Relaxed structures from a DFT study of a free-standing (111) film of 5 cation layers cut from monoclinic (P21/c) HfO2; with 1 NH3 taken up on each face per 49 Å² cell

They can include metastable forms, forms that only their symmetry keeps from distorting, and reference structures, such as a clean host or a free molecule. Many lattices were held, and may come from another functional. Learned potentials proposed many of the starting structures, and made any amorphous part.

A film (6 H, 20 Hf, 2 N and 40 O atoms), relaxed in r2SCAN+rVV10:
68
Lattice="7.2621 0 0 -3.1046 6.6914 0 0 0 30.5" pbc="T T F"
H 3.332 4.955 7.007
H 4.413 3.718 7.175
N 4.034 4.549 7.616
H 4.811 5.232 7.755
O -1.147 6.074 8.516
O -0.34 1.19 8.824
O 1.668 5.44 8.773
O 3.457 2.007 9.034
Hf 5.148 0.671 9.541
Hf 1.61 1.083 9.491
Hf 3.176 4.122 9.706
Hf -0.117 4.849 9.758
O 1.27 3.218 10.073
O 5.238 4.105 10.188
O 0.133 6.639 10.662
O 3.065 5.91 10.774
O 5.473 1.62 11.297
O 1.083 0.976 11.503
O 3.261 3.344 11.697
O -0.121 4.391 11.914
Hf 5.247 3.408 12.216
Hf 1.377 2.938 12.349
Hf 6.494 0.231 12.514
Hf -0.473 6.469 12.654
O -2.361 5.481 12.953
O 1.504 6.53 13.165
O -0.463 2.21 13.345
O 2.35 1.521 13.621
O 1.846 3.969 14.059
O 4.652 3.241 14.296
O -0.41 5.583 14.58
O 3.466 6.652 14.738
Hf 1.569 5.685 15.121
Hf -2.316 5.18 15.171
Hf 2.81 2.551 15.331
Hf 6.187 2.046 15.381
O 4.29 1.079 15.764
O 0.903 2.148 15.922
O 3.103 4.49 16.205
O -1.352 3.761 16.443
O -1.856 6.209 16.881
O 0.957 5.52 17.157
O 6.252 1.2 17.337
O 2.854 2.249 17.549
Hf 0.966 1.262 17.848
Hf 4.366 0.808 17.988
Hf -0.884 4.793 18.153
Hf 2.508 4.322 18.286
O 0.614 3.339 18.587
O 4.494 4.387 18.805
O 2.515 0.063 18.999
O 2.282 6.11 19.205
O 4.691 1.82 19.728
O 0.361 1.091 19.84
O 2.517 3.625 20.314
O -0.777 4.513 20.429
Hf 0.61 2.881 20.744
Hf 4.579 3.608 20.796
Hf 5.712 0.368 20.961
Hf -1.117 6.647 21.01
O 4.298 5.723 21.467
O 6.088 2.291 21.729
O 0.833 6.541 21.679
O 1.64 1.656 21.986
H 2.946 2.496 22.747
N 3.723 3.179 22.886
H 3.345 4.01 23.328
H 4.426 2.772 23.493

A film (6 H, 20 Hf, 2 N and 40 O atoms), relaxed in r2SCAN+rVV10:
68
Lattice="7.2621 0 0 -3.1046 6.6914 0 0 0 30.4" pbc="T T F"
H 0.522 3.856 6.986
H -1.107 3.989 7.042
N -0.298 3.639 7.543
H -0.37 2.622 7.699
O -1.139 6.116 8.402
O 1.804 5.367 8.689
O -0.322 1.15 8.778
O 3.482 2.059 8.95
Hf 1.663 1.06 9.427
Hf 5.172 0.609 9.491
Hf -0.156 4.782 9.544
Hf 3.167 4.08 9.735
O 1.28 3.185 10.048
O 5.214 4.11 10.089
O 0.159 6.613 10.536
O 3.061 5.901 10.747
O 5.488 1.62 11.226
O 1.102 0.942 11.436
O 3.265 3.354 11.652
O -0.135 4.371 11.817
Hf 5.274 3.401 12.157
Hf 1.359 2.915 12.278
Hf 6.511 0.225 12.461
Hf -0.453 6.439 12.54
O -2.353 5.466 12.882
O 1.513 6.522 13.089
O -0.448 2.205 13.28
O 2.365 1.498 13.535
O 1.849 3.952 13.979
O 4.666 3.224 14.218
O -0.399 5.563 14.489
O 3.475 6.641 14.667
Hf 1.572 5.669 15.04
Hf -2.303 5.169 15.093
Hf 2.815 2.531 15.243
Hf 6.194 2.033 15.317
O 4.299 1.064 15.689
O 0.912 2.132 15.845
O 3.113 4.472 16.122
O -1.342 3.751 16.367
O -1.842 6.198 16.802
O 0.966 5.506 17.077
O 6.262 1.19 17.265
O 2.863 2.235 17.471
Hf 0.979 1.249 17.772
Hf 4.374 0.793 17.911
Hf -0.873 4.78 18.077
Hf 2.519 4.307 18.203
O 0.625 3.326 18.509
O 4.505 4.374 18.726
O 2.525 0.05 18.922
O 2.291 6.095 19.126
O 4.7 1.806 19.65
O 0.372 1.078 19.763
O 2.528 3.611 20.234
O -0.767 4.499 20.35
Hf 0.621 2.868 20.666
Hf 4.588 3.594 20.716
Hf 5.722 0.354 20.881
Hf -1.106 6.635 20.934
O 4.308 5.71 21.389
O 0.843 6.527 21.601
O 6.098 2.277 21.65
O 1.651 1.643 21.909
H 2.959 2.483 22.671
N 3.736 3.166 22.808
H 3.357 3.996 23.251
H 4.44 2.76 23.414
